Relaxed point defects in Y5Pd2Pb (I4/mcm)

Each is one defect in a periodic cell, named by the atoms that it adds and removes. Nearby atoms may have rearranged, and its site needn't be the most stable one. Unless it was free, the lattice is the bulk crystal's, which may come from another functional.

One interstitial H atom (HPb2Pd4Y10), relaxed in r2SCAN with the lattice free:
17
Lattice="-7.823 0 0 0 -7.823 0 11.7345 11.7345 6.8479" pbc="T T T"
Y 1.221 -2.692 1.836
Y -1.2 2.711 1.836
Y -2.673 -1.219 1.87
Y 2.694 1.238 1.87
Pb 0.011 0.009 3.349
H 3.922 0.009 3.349
Pb 3.922 3.921 3.349
Y 5.15 1.238 4.829
Y 2.694 6.604 4.829
Y 1.221 2.711 4.863
Y 6.623 5.131 4.863
Y 3.922 3.921 6.773
Pd 8.894 4.981 6.784
Pd 4.982 6.772 6.763
Y 7.834 7.832 6.773
Pd 10.685 8.893 6.763
Pd 6.774 10.684 6.784
